Relaxed surfaces of NiNdBN (P4/nmm)

Miller indices refer to the conventional cell with roughly a = 3.7 Å, c = 7.5 Å. A slab's termination, or an adsorbate's site, needn't be the most stable one. Unless it was free, the lattice is the bulk crystal's, which may come from another functional.

A (111) slab (10 B, 10 N, 10 Nd and 10 Ni atoms), relaxed in r2SCAN+rVV10:
40
Lattice="5.1028 0 0 2.5514 7.9762 0 0 0 26.874" pbc="T T F"
B 5.103 0.658 8.01
N 5.103 2.043 8.142
Nd 2.551 1.902 8.183
Ni 3.762 7.209 8.786
Ni 6.444 7.209 8.786
N 2.551 4.256 8.937
Nd 5.103 4.445 8.932
B 2.551 5.603 9.431
B 5.103 7.833 10.163
N 2.551 1.264 10.602
Nd 5.103 1.143 10.685
Ni 3.82 6.312 11.059
Ni 6.385 6.312 11.059
N 5.103 3.494 11.311
Nd 2.551 3.594 11.432
B 5.103 4.856 11.831
B 2.551 7.014 12.611
Nd 2.551 0.297 13.018
N 5.103 0.424 13.078
Ni 3.832 5.528 13.437
Ni 6.374 5.528 13.437
N 2.551 2.655 13.796
Nd 5.103 2.783 13.856
B 2.551 4.041 14.263
B 5.103 6.199 15.043
Nd 2.551 7.461 15.442
N 5.103 7.562 15.563
Ni 3.82 4.744 15.815
Ni 6.385 4.744 15.815
Nd 2.551 1.937 16.189
N 5.103 1.816 16.272
B 5.103 3.223 16.711
B 2.551 5.452 17.443
Nd 5.103 6.61 17.942
N 2.551 6.8 17.937
Ni 1.341 3.846 18.088
Ni 3.762 3.846 18.088
N 2.551 1.036 18.732
Nd 5.103 1.178 18.691
B 2.551 2.421 18.864

A (001) slab (4 B, 4 N, 4 Nd and 4 Ni atoms), relaxed in r2SCAN+rVV10:
16
Lattice="3.6082 0 0 0 3.6082 0 0 0 28.2748" pbc="T T F"
N 0.902 0.902 7.735
Nd 2.706 2.706 7.902
B 0.902 0.902 9.182
Ni 2.706 0.902 10.346
Ni 0.902 2.706 10.346
B 2.706 2.706 11.514
Nd 0.902 0.902 12.831
N 2.706 2.706 12.965
N 0.902 0.902 15.31
Nd 2.706 2.706 15.444
B 0.902 0.902 16.76
Ni 2.706 0.902 17.929
Ni 0.902 2.706 17.929
B 2.706 2.706 19.093
Nd 0.902 0.902 20.373
N 2.706 2.706 20.539

A (113) slab (12 B, 12 N, 12 Nd and 12 Ni atoms), relaxed in r2SCAN+rVV10:
48
Lattice="5.1028 0 0 2.5514 10.7563 0 0 0 26.389" pbc="T T F"
N 5.103 0.796 7.92
Nd 2.551 1.028 7.995
B 5.103 5.012 8.799
B 5.102 1.775 8.932
Ni 1.226 3.429 8.926
Ni 3.876 3.428 8.926
Nd 2.551 6.015 9.501
N 5.103 6.174 9.538
N 5.103 9.877 9.497
Nd 2.551 9.869 9.653
B 2.551 3.326 10.444
Ni 1.263 1.629 10.648
Ni 3.839 1.628 10.648
B 5.103 10.736 10.664
N 2.551 7.826 11.209
Nd 5.103 7.966 11.257
Nd 5.103 4.263 11.446
N 2.551 4.424 11.423
B 2.551 8.85 12.271
B 5.103 1.53 12.363
Ni 3.817 10.589 12.358
Ni 6.388 10.589 12.358
N 5.103 6.085 13.024
Nd 2.551 2.488 13.224
Nd 2.552 6.177 13.165
N 5.103 2.581 13.365
B 5.103 7.136 14.026
Ni 3.837 8.833 14.031
Ni 6.369 8.833 14.031
B 5.103 10.572 14.118
Nd 5.103 4.403 14.943
N 2.551 4.241 14.966
Nd 5.103 0.7 15.132
N 2.552 0.84 15.18
Ni 3.84 7.037 15.741
Ni 6.366 7.038 15.741
B 2.552 8.686 15.725
B 2.552 5.34 15.945
Nd 5.103 9.553 16.736
N 5.103 2.492 16.851
Nd 2.552 2.65 16.888
N 2.551 9.546 16.892
Ni 3.876 5.237 17.463
Ni 6.33 5.237 17.463
B 5.103 6.891 17.457
B 5.103 3.654 17.59
Nd 2.552 7.638 18.394
N 5.103 7.87 18.469

A (110) slab (20 B, 20 N, 20 Nd and 20 Ni atoms), relaxed in r2SCAN+rVV10:
80
Lattice="5.1028 0 0 0 15.1142 0 0 0 28.2771" pbc="T T F"
Ni 1.276 0 8.021
Ni 3.827 0 8.021
N 0 5.043 8.928
N 2.551 10.071 8.928
B 2.551 1.271 8.958
Nd 0 2.537 8.951
N 2.551 2.69 9.032
N 0 12.424 9.032
Nd 2.551 12.578 8.951
B 0 13.843 8.958
Nd 2.551 5.179 9.053
Nd 0 9.936 9.053
B 0 6.377 9.331
B 2.551 8.737 9.331
Ni 1.276 0 10.369
Ni 3.827 0 10.369
Ni 1.276 7.557 10.377
Ni 3.827 7.557 10.377
B 0 1.127 11.541
N 0 2.584 11.493
N 2.551 4.911 11.532
N 0 10.203 11.532
N 2.551 12.53 11.493
B 2.551 13.987 11.541
Nd 2.551 2.463 11.579
Nd 0 5.044 11.649
B 2.551 6.369 11.596
B 0 8.745 11.596
Nd 2.551 10.07 11.649
Nd 0 12.652 11.579
Ni 1.276 0 12.874
Ni 3.827 0 12.874
Ni 1.276 7.557 12.882
Ni 3.827 7.557 12.882
B 2.551 1.149 14.141
Nd 0 2.47 14.135
N 2.551 2.61 14.122
Nd 2.551 5.087 14.142
B 0 6.408 14.136
B 2.551 8.706 14.136
Nd 0 10.027 14.142
N 0 12.505 14.122
Nd 2.551 12.644 14.135
B 0 13.965 14.141
N 0 4.947 14.155
N 2.551 10.167 14.155
Ni 1.276 0 15.395
Ni 3.827 0 15.395
Ni 1.276 7.557 15.403
Ni 3.827 7.557 15.403
Nd 2.551 2.513 16.628
Nd 0 12.601 16.628
B 0 1.188 16.681
N 0 2.646 16.745
Nd 0 5.095 16.698
B 2.551 6.43 16.736
B 0 8.685 16.736
Nd 2.551 10.02 16.698
N 2.551 12.468 16.745
B 2.551 13.926 16.681
N 2.551 4.973 16.784
N 0 10.141 16.784
Ni 1.276 0 17.901
Ni 3.827 0 17.901
Ni 1.276 7.557 17.908
Ni 3.827 7.557 17.908
B 2.551 1.18 18.946
B 0 13.934 18.946
Nd 0 2.379 19.224
N 0 4.867 19.245
N 2.551 10.247 19.245
Nd 2.551 12.736 19.224
N 2.551 2.514 19.349
Nd 2.551 5.02 19.326
B 0 6.286 19.319
B 2.551 8.829 19.319
Nd 0 10.094 19.326
N 0 12.6 19.349
Ni 1.276 7.557 20.256
Ni 3.827 7.557 20.256

A (112) slab (10 B, 10 N, 10 Nd and 10 Ni atoms), relaxed in r2SCAN+rVV10:
40
Lattice="5.1028 0 0 0 9.1186 0 0 0 24.8106" pbc="T T F"
N 0 2.134 7.866
Nd 2.551 2.402 7.907
B 0 6.381 7.961
Ni 1.227 4.856 8.384
Ni 3.876 4.856 8.384
Nd 2.551 7.496 8.455
N 0 7.662 8.462
B 0 3.224 8.743
N 2.551 0.542 9.731
Nd 0 0.597 9.8
B 2.551 5.008 9.899
Ni 1.279 3.364 10.414
Ni 3.824 3.364 10.414
N 2.551 6.277 10.647
B 2.551 1.689 10.65
Nd 0 6.114 10.699
N 0 8.215 11.908
Nd 2.551 8.33 12.007
B 0 3.642 12.112
Ni 1.273 1.98 12.405
Ni 3.83 1.98 12.405
B 0 0.317 12.699
Nd 2.551 4.748 12.803
N 0 4.863 12.903
Nd 0 6.964 14.112
B 2.551 2.271 14.16
N 2.551 6.8 14.164
Ni 1.279 0.595 14.397
Ni 3.824 0.595 14.397
B 2.551 8.07 14.911
Nd 0 3.362 15.011
N 2.551 3.417 15.079
B 0 0.735 16.068
N 0 5.416 16.349
Nd 2.551 5.582 16.356
Ni 1.227 8.222 16.426
Ni 3.876 8.222 16.426
B 0 6.697 16.849
Nd 2.551 1.557 16.904
N 0 1.826 16.944

A (211) slab (14 B, 14 N, 14 Nd and 14 Ni atoms), relaxed in r2SCAN+rVV10:
56
Lattice="8.0683 0 0 -3.2273 7.7275 0 0 0 26.8772" pbc="T T F"
B 4.385 6.77 7.992
N 4.55 5.425 8.087
Nd 4.565 2.982 8.567
Ni 6.161 0.324 8.652
Nd -1.159 5.776 8.801
Ni 0.4 0.525 9.183
N -1.256 3.314 9.284
B 1.211 7.221 9.479
B 6.858 1.92 9.693
N 1.161 5.815 9.662
Ni 2.868 0.722 9.984
Nd 1.153 3.326 10.126
Nd 3.582 6.01 10.428
Ni 5.235 0.963 10.773
N 3.632 3.619 10.804
B -2.002 7.554 10.876
N -2.003 6.11 11.143
B 3.622 2.219 11.215
Ni -0.424 1.118 11.468
Nd 6.044 3.708 11.737
Nd 0.39 6.404 12.038
Ni 2.022 1.278 12.265
N 0.42 3.959 12.424
B 6.052 0.122 12.514
B 0.412 2.537 12.771
N 2.822 6.425 12.812
Ni 4.434 1.447 13.065
Nd 2.818 4 13.326
Nd -2.818 6.76 13.551
Ni 6.862 1.585 13.813
B 2.815 0.496 14.107
N 5.246 4.335 14.065
B 5.244 2.911 14.364
N -0.42 6.801 14.453
Ni 1.205 1.755 14.612
Nd -0.39 4.357 14.84
Nd 2.025 7.052 15.14
Ni 3.652 1.915 15.409
B 7.673 0.813 15.663
N 2.003 4.65 15.734
B 2.002 3.206 16.002
Ni 6.06 2.069 16.104
N 4.436 7.141 16.074
Nd 4.487 4.751 16.45
Nd -1.153 7.434 16.751
Ni 0.359 2.311 16.893
B 4.438 1.112 17.184
N -1.161 4.945 17.215
B -1.211 3.539 17.398
N 1.256 7.446 17.594
Ni 2.827 2.508 17.695
Nd 1.159 4.984 18.076
Ni 5.134 2.709 18.226
Nd 6.731 0.05 18.311
N 3.518 5.335 18.79
B 3.683 3.99 18.885

A (110) slab (10 B, 10 N, 10 Nd and 10 Ni atoms), relaxed in r2SCAN+rVV10 with the first 16 atoms held:
40
Lattice="5.1028 0 0 0 7.5571 0 0 0 27.0013" pbc="T T F"
B 0 1.145 11.587
Nd 2.551 2.477 11.587
N 0 2.599 11.587
N 2.551 4.958 11.587
Nd 0 5.08 11.587
B 2.551 6.412 11.587
Ni 1.276 0 12.863
Ni 3.827 0 12.863
B 2.551 1.145 14.139
Nd 0 2.477 14.139
N 2.551 2.599 14.139
N 0 4.958 14.139
Nd 2.551 5.08 14.139
B 0 6.412 14.139
Ni 1.276 0 15.414
Ni 3.827 0 15.414
Ni 1.276 0 8.006
Ni 3.827 0 8.006
B 2.551 1.203 9.022
Nd 0 2.466 8.998
N 2.551 2.628 9.039
N 0 4.929 9.039
Nd 2.551 5.091 8.998
B 0 6.354 9.022
Ni 1.276 0 10.392
Ni 3.827 0 10.392
Nd 2.551 2.496 16.641
Nd 0 5.061 16.641
B 0 1.164 16.73
B 2.551 6.393 16.73
N 0 2.624 16.769
N 2.551 4.933 16.769
Ni 1.276 0 17.971
Ni 3.827 0 17.971
B 2.551 1.227 18.984
B 0 6.33 18.984
Nd 0 2.446 19.243
Nd 2.551 5.111 19.243
N 2.551 2.576 19.34
N 0 4.981 19.34

A (321) slab (22 B, 22 N, 22 Nd and 22 Ni atoms), relaxed in r2SCAN+rVV10:
88
Lattice="9.1186 0 0 1.9796 10.876 0 0 0 26.2787" pbc="T T F"
Nd 9.096 10.315 7.797
N 7.031 8.955 8.079
N 10.346 8.289 8.185
Ni 7.045 4.115 8.303
B 2.376 9.088 8.36
B 5.842 8.441 8.485
Ni 8.429 2.189 8.627
Nd 8.272 6.854 8.555
Nd 2.824 6.342 8.715
Ni 0.662 0.038 9.112
N 9.907 4.996 9.081
N 4.136 4.24 9.215
B 5.345 4.967 9.17
B 8.769 4.152 9.273
Ni 4.117 8.958 9.424
Nd 2.06 2.814 9.514
Nd 5.602 2.216 9.757
Ni 5.554 6.927 9.919
B 8.168 0.833 10.046
N 3.576 0.909 10.085
B 2.419 0.087 10.218
N 6.921 0.07 10.181
Ni 6.968 4.908 10.509
Nd 6.869 9.658 10.586
Nd 10.43 8.945 10.815
Ni 8.419 2.859 10.965
B 3.873 7.624 11.033
N 8.421 7.595 10.979
N 2.67 6.812 11.157
B 7.21 6.846 11.245
Ni 0.708 0.784 11.447
Nd 9.746 5.49 11.581
Nd 4.205 4.862 11.754
Ni 4.114 9.597 11.895
N 2.168 3.494 11.969
B 6.742 3.521 12.066
B 0.963 2.72 12.228
N 5.526 2.724 12.189
Ni 5.54 7.526 12.38
Nd 3.463 1.385 12.589
Nd 7.072 0.749 12.71
Ni 6.98 5.489 12.896
N 6.986 10.277 13.037
B 2.463 10.304 13.057
B 5.78 9.472 13.222
N 10.375 9.499 13.241
Ni 8.402 3.41 13.382
Nd 8.309 8.15 13.569
Nd 2.8 7.514 13.69
Ni 0.723 1.373 13.899
B 5.3 6.179 14.051
N 9.856 6.176 14.09
B 8.639 5.378 14.213
N 4.095 5.405 14.31
Ni 4.128 10.179 14.384
Nd 2.058 4.038 14.524
Nd 5.636 3.41 14.697
Ni 5.555 8.115 14.832
B 8.171 2.053 15.034
N 3.593 2.087 15.122
B 2.39 1.275 15.246
N 6.961 1.304 15.3
Ni 6.963 6.04 15.314
Nd 6.931 10.83 15.464
Nd 10.492 10.118 15.693
Ni 8.414 3.992 15.769
B 3.844 8.812 16.061
N 8.461 8.829 16.097
N 2.687 7.99 16.194
B 7.214 8.067 16.233
Ni 0.709 1.973 16.36
Nd 9.78 6.684 16.522
Nd 4.203 6.085 16.764
Ni 4.126 10.817 16.855
B 6.613 4.747 17.006
B 0.918 3.933 17.109
N 2.127 4.659 17.063
N 5.475 3.904 17.197
Ni 5.601 8.861 17.167
Nd 3.439 2.558 17.564
Nd 7.109 2.045 17.723
Ni 6.952 6.71 17.652
B 0.421 0.459 17.794
B 5.867 10.687 17.919
Ni 8.337 4.784 17.976
N 5.036 0.611 18.093
N 10.331 10.821 18.199
Nd 8.265 9.46 18.481

A (311) slab (20 B, 20 N, 20 Nd and 20 Ni atoms), relaxed in r2SCAN+rVV10:
80
Lattice="8.3743 0 0 -3.7103 10.4135 0 0 0 26.4604" pbc="T T F"
B -3.002 9.165 7.896
Nd 4.255 3.862 8.006
N -1.672 8.961 7.957
Nd 0.603 8.005 8.335
N 6.453 2.84 8.367
Ni 1.109 3.324 8.444
B -0.692 2.253 8.637
Ni 3.659 8.519 8.597
Nd 2.515 0.698 9.045
B 3.758 6.476 9.01
N 5.011 5.777 9.101
Ni 7.982 0.28 9.297
Ni 2.022 5.409 9.369
N 1.036 10.076 9.415
Nd -1.064 4.86 9.505
B 2.346 9.576 9.689
B 2.238 3.445 10.026
N 3.554 2.81 10.115
Nd -2.587 7.984 10.237
Nd 5.73 1.765 10.547
Ni 0.364 2.34 10.496
N -0.346 7.088 10.468
Ni 2.701 7.527 10.512
B 0.936 6.473 10.81
B 0.609 0.348 11.136
N -1.766 10.183 11.282
Nd 4.175 4.991 11.402
Ni 3.461 9.677 11.499
Ni 1.171 4.484 11.561
N 6.418 4.007 11.679
Nd 0.451 9.166 11.735
B -0.655 3.427 11.937
B 3.782 7.688 12.274
Nd 2.624 1.965 12.458
N 5.091 7.089 12.498
Ni -0.388 1.418 12.674
Ni 1.927 6.639 12.701
N 4.856 0.958 12.808
Nd -1.042 6.094 12.886
B 6.174 0.373 13.018
B 2.2 4.628 13.442
Nd -2.669 9.321 13.574
N 3.518 4.043 13.652
Ni 0.388 3.583 13.787
Ni 2.737 8.776 13.759
Nd 5.75 3.036 14.002
N -0.427 8.326 13.962
B 0.882 7.726 14.186
B 0.655 1.574 14.524
Nd 4.213 6.248 14.726
N 1.957 0.994 14.781
Ni 7.203 0.517 14.899
Ni 1.204 5.737 14.961
Nd 4.199 0.01 15.059
N 6.43 5.231 15.179
B -0.609 4.653 15.325
B 3.728 8.942 15.65
Nd 2.645 3.236 15.913
Ni 1.963 7.887 15.948
Ni -0.364 2.661 15.965
N 5.01 8.326 15.993
Nd -1.124 7.43 16.223
N 4.82 2.191 16.345
B 6.136 1.556 16.434
B 2.318 5.839 16.771
Nd 1.064 0.141 16.955
N 3.628 5.338 17.045
Ni 2.642 10.005 17.091
Ni 0.392 4.721 17.163
Nd 5.859 4.303 17.415
N -0.347 9.637 17.36
B 0.906 8.938 17.45
B 0.692 2.748 17.823
Ni 1.005 6.896 17.863
Ni 7.266 1.677 18.016
N 1.921 2.161 18.094
Nd 4.061 7.41 18.125
Nd 4.119 1.139 18.454
N -2.038 6.454 18.504
B -0.708 6.249 18.564

A (210) slab (14 B, 14 N, 14 Nd and 14 Ni atoms), relaxed in r2SCAN+rVV10:
56
Lattice="7.5571 0 0 0 8.0683 0 0 0 26.0087" pbc="T T F"
N 2.605 4.55 7.757
Nd 5.091 4.567 7.764
B 1.275 4.314 7.945
Ni 7.431 0.554 8.15
N 4.96 6.819 8.509
Nd 2.376 6.902 8.525
Ni 0.094 2.912 8.697
B 6.384 6.89 8.675
N 2.616 1.154 9.421
Nd 5.037 1.171 9.378
B 1.201 1.287 9.4
Ni 7.551 5.295 9.367
N 4.953 3.636 10.034
Nd 2.519 3.605 10.183
B 6.407 3.652 10.155
Ni 7.527 7.628 10.281
N 2.608 6.077 10.92
Ni 7.551 2.013 11.015
B 1.158 6.041 10.974
Nd 5.061 6.037 11.007
N 4.944 0.421 11.74
Nd 2.464 0.397 11.822
B 6.402 0.416 11.794
Ni 7.548 4.438 11.779
B 1.152 2.828 12.598
N 2.609 2.827 12.602
Nd 5.087 2.831 12.593
Ni 0.01 6.848 12.617
Ni 7.547 1.221 13.392
Nd 2.47 5.237 13.415
N 4.949 5.241 13.407
B 6.405 5.24 13.411
Ni 0.009 3.631 14.23
B 1.155 7.652 14.214
Nd 5.093 7.671 14.187
N 2.614 7.647 14.268
Nd 2.496 2.031 15.002
B 6.399 2.027 15.035
Ni 0.006 6.055 14.993
N 4.949 1.991 15.089
Ni 0.03 0.44 15.728
Nd 5.038 4.463 15.826
B 1.15 4.417 15.854
N 2.604 4.432 15.975
Ni 0.006 2.774 16.642
B 6.356 6.781 16.609
Nd 2.52 6.897 16.631
N 4.941 6.915 16.588
B 1.173 1.178 17.334
Ni 7.463 5.156 17.312
N 2.597 1.25 17.5
Nd 5.181 1.166 17.484
Ni 0.126 7.514 17.858
B 6.282 3.754 18.064
Nd 2.466 3.501 18.245
N 4.952 3.518 18.252
